Relaxed surfaces of NAlTi3Si3O12 (R3)

Miller indices refer to the conventional cell with roughly a = 9.9 Å, c = 6.6 Å. A slab's termination, or an adsorbate's site, needn't be the most stable one. Unless it was free, the lattice is the bulk crystal's, which may come from another functional.

A (11-20) slab (2 Al, 2 N, 24 O, 6 Si and 6 Ti atoms), relaxed in r2SCAN with the first 16 atoms held:
40
Lattice="6.3295 0 0 2.4814 6.4001 0 0 0 25.1266" pbc="T T F"
O 2.163 4.181 10.829
O 2.581 1.43 11.166
Si 3.181 2.976 11.197
O 5.505 5.389 11.55
O 6.316 2.571 11.585
O 2.926 6.339 12.461
O 3.924 3.228 12.626
Ti 5.753 3.93 12.666
Ti 2.175 0.409 12.801
O 4.306 0.625 13.282
O 7.466 4.444 13.491
Si 8.04 6 13.476
O 2.088 1.806 14.016
O 4.826 5.332 14.078
O 5.787 2.826 14.42
Ti 4.073 2.127 14.52
O 4.939 3.196 7.304
Ti 6.645 3.572 7.953
O 2.366 3.817 8.007
O 3.209 1.228 8.304
Si 3.666 2.757 8.286
O 6.521 5.066 8.857
O 6.747 2.19 9.05
O 3.863 5.942 9.398
Ti 2.259 5.348 9.484
Al 3.1 0.089 9.778
N 4.301 3.008 9.895
O 5.103 0.462 10.182
Si 5.647 2.011 10.241
Al 7.506 3.235 15.078
N 2.419 6.182 15.145
O 3.142 3.623 15.327
Si 3.796 5.104 15.304
O 3.994 0.967 15.915
O 6.867 4.577 16.129
Si 7.362 6.051 16.288
O 1.189 2.162 16.548
O 4.407 5.569 16.733
Ti 0.887 0.607 17.123
O 5.581 0.084 17.714

A (02-21) slab (3 Al, 3 N, 36 O, 9 Si and 9 Ti atoms), relaxed in r2SCAN with the first 23 atoms held:
60
Lattice="7.4678 0 0 -0.4724 7.4529 0 0 0 26.8542" pbc="T T F"
O 5.312 3.332 11.431
O 0.272 2.145 11.648
Al 1.609 5.499 11.794
Si 3.788 3.068 11.946
O 3.453 1.487 12.041
O 5.944 0.185 12.065
O 0.837 7.063 12.558
Ti 6.72 3.763 12.725
O 3.157 6.16 12.881
Ti 7.399 0.768 13
O 1.048 4.32 13.313
O 5.73 5.158 13.362
Ti 2.964 0.464 13.472
N 3.589 3.64 13.545
Si 4.173 5.227 13.802
O 6.435 2.364 13.907
O 1.611 1.788 13.979
Si 2.043 3.343 14.211
O 6.957 0.072 14.79
O 4.206 0.828 14.798
O 1.578 6.837 15.151
O 4.006 5.649 15.368
Al 5.816 1.551 15.514
O 6.385 0.715 7.356
O 3.886 1.591 7.381
O 1.506 0.175 7.475
Si -0.428 7.282 8.049
O 6.892 5.628 8.107
Al 5.431 1.931 8.238
Ti 2.939 0.67 8.477
O 4.846 3.72 8.599
O 2.649 6.166 9.032
O 7.035 2.764 9.115
Ti 6.507 4.565 9.491
Ti 3.621 4.803 9.461
O 4.804 0.884 9.643
O 2.071 1.939 9.571
N 7.42 0.232 9.767
Si 0.547 1.807 10.077
O 5.048 5.816 10.163
Si 5.395 7.427 10.467
O 0.156 4.866 10.924
O 2.806 4.161 11.043
O 2.295 3.71 15.772
Si 0.063 6.655 15.799
O -0.181 5.053 15.917
O -0.087 2.218 16.165
O 5.09 3.104 16.429
Ti 2.94 7.401 16.555
Ti 3.68 4.495 16.754
O 5.219 0.353 16.958
O 2.405 1.344 17.225
Ti 6.681 3.847 17.174
Si 0.785 1.559 17.427
N -0.201 7.338 17.367
O 2.806 5.881 17.563
O 5.44 5.247 17.762
Si 5.709 6.924 18.109
O 0.332 2.846 18.361
O 5.463 7.376 19.547

A (10-10) slab (4 Al, 4 N, 48 O, 12 Si and 12 Ti atoms), relaxed in r2SCAN with the first 40 atoms held:
80
Lattice="6.8643 0 0 0 10.2216 0 0 0 28.9967" pbc="T T F"
O 2.439 9.61 11.646
O 6.843 5.408 11.831
Si 1.636 5.392 11.857
O 4.554 1.244 12.112
Si 6.212 1.275 12.113
Ti 3.456 2.879 12.103
O 2.392 6.775 12.231
O 4.554 8.681 12.627
Si 6.212 8.665 12.599
O 6.716 2.704 12.714
O 2.14 4.156 12.795
Al 3.397 0 13.173
N 6.628 0 13.173
Ti 5.744 4.598 13.251
O 2.439 1.628 13.407
O 0.104 7.65 13.61
O 4.68 6.019 13.679
O 4.428 3.361 14.012
Ti 1.168 2.744 14.166
O 2.439 9.205 14.467
O 0.15 4.499 14.597
O 4.554 0.297 14.781
Si 6.212 0.281 14.808
O 2.266 6.355 15.063
Si 3.924 6.386 15.063
Ti 1.168 7.99 15.054
O 0.104 1.664 15.182
O 2.266 3.57 15.577
Si 3.924 3.555 15.55
O 4.428 7.815 15.665
O 6.716 9.267 15.745
Al 1.109 5.111 16.124
N 4.34 5.111 16.124
Ti 3.456 9.709 16.202
O 0.15 6.739 16.358
O 2.392 0.908 16.629
O 4.68 2.539 16.561
O 2.14 8.472 16.962
Ti 5.744 7.855 17.116
O 0.15 4.094 17.418
O 2.249 6.3 7.747
O 2.06 3.252 8.247
Ti 3.11 4.754 8.245
O 4.728 4.666 8.705
Si 1.414 6.541 9.127
O 6.725 6.39 9.164
Si 1.411 3.463 9.737
O 2.067 7.984 9.701
O 6.724 3.569 9.897
N 2.045 5.146 10.102
Al 5.764 5.133 10.133
Ti 1.124 9.562 10.496
O 4.607 6.624 10.604
O 0.048 0.83 10.69
O 2.345 2.516 10.693
O 6.739 8.44 11.1
Ti 3.51 7.738 11.229
O 4.688 4.088 11.555
O 4.724 9.658 17.528
O 2.245 5.522 17.642
Si 3.821 5.465 17.739
Ti 5.835 2.957 17.869
Si 1.676 1.218 18.009
O 0.038 1.273 18.03
O 4.719 6.778 18.162
O 2.228 2.657 18.478
Si 1.582 8.617 18.481
O 6.834 8.733 18.541
O 4.409 4.258 18.797
Al 5.823 0.109 19.169
N 2.109 10.196 19.205
O 4.771 1.716 19.309
O 2.287 7.643 19.565
Ti 3.469 2.822 19.719
O 4.823 9.294 20.261
Ti 3.193 8.911 20.534
O 6.827 0.711 20.624
Si 1.519 0.695 20.819
O 2.369 2.085 21.033
O 2.228 9.815 21.799

A (10-11) slab (2 Al, 2 N, 24 O, 6 Si and 6 Ti atoms), relaxed in r2SCAN with the first 13 atoms held:
40
Lattice="6.3295 0 0 -1.924 6.03 0 0 0 25.0097" pbc="T T F"
N 4.32 5.913 10.518
O -0.014 4.286 11.054
Si 3.181 4.83 11.191
O 2.088 1.82 11.696
O 2.163 5.781 12.017
Ti 4.073 1.564 12.235
O 3.924 3.753 12.163
O -0.542 2.018 12.774
Ti -0.577 4.092 12.779
Al 1.228 1.681 13.389
O -0.825 5.812 13.424
O 1.137 3.665 13.653
O 3.146 1.693 13.968
O 2.088 4.839 7.088
Ti 3.517 0.395 7.755
O 3.01 2.237 7.823
Al 3.304 3.97 8.087
O 5.224 0.685 8.173
O -1.337 4.288 8.488
O 2.36 0.104 9.222
O 0.552 2.237 9.373
Si 5.67 1.225 9.645
O 2.607 3.992 9.834
Si -0.699 5.023 9.794
Ti 2.244 2.074 9.944
O 4.299 1.83 10.273
O 2.934 5.421 14.373
O 4.954 3.565 14.616
Si 1.838 4.392 14.924
Si 3.952 2.497 15.222
O 0.812 1.598 15.384
Ti 5.95 0.165 15.563
O 0.725 5.255 15.737
N 2.621 3.279 15.998
O 4.663 1.343 16.142
Si 1.472 2.303 16.819
O 4.559 5.215 17.01
Ti -0.023 5.18 17.328
O 0.537 3.383 17.636
O 1.99 1.037 17.703
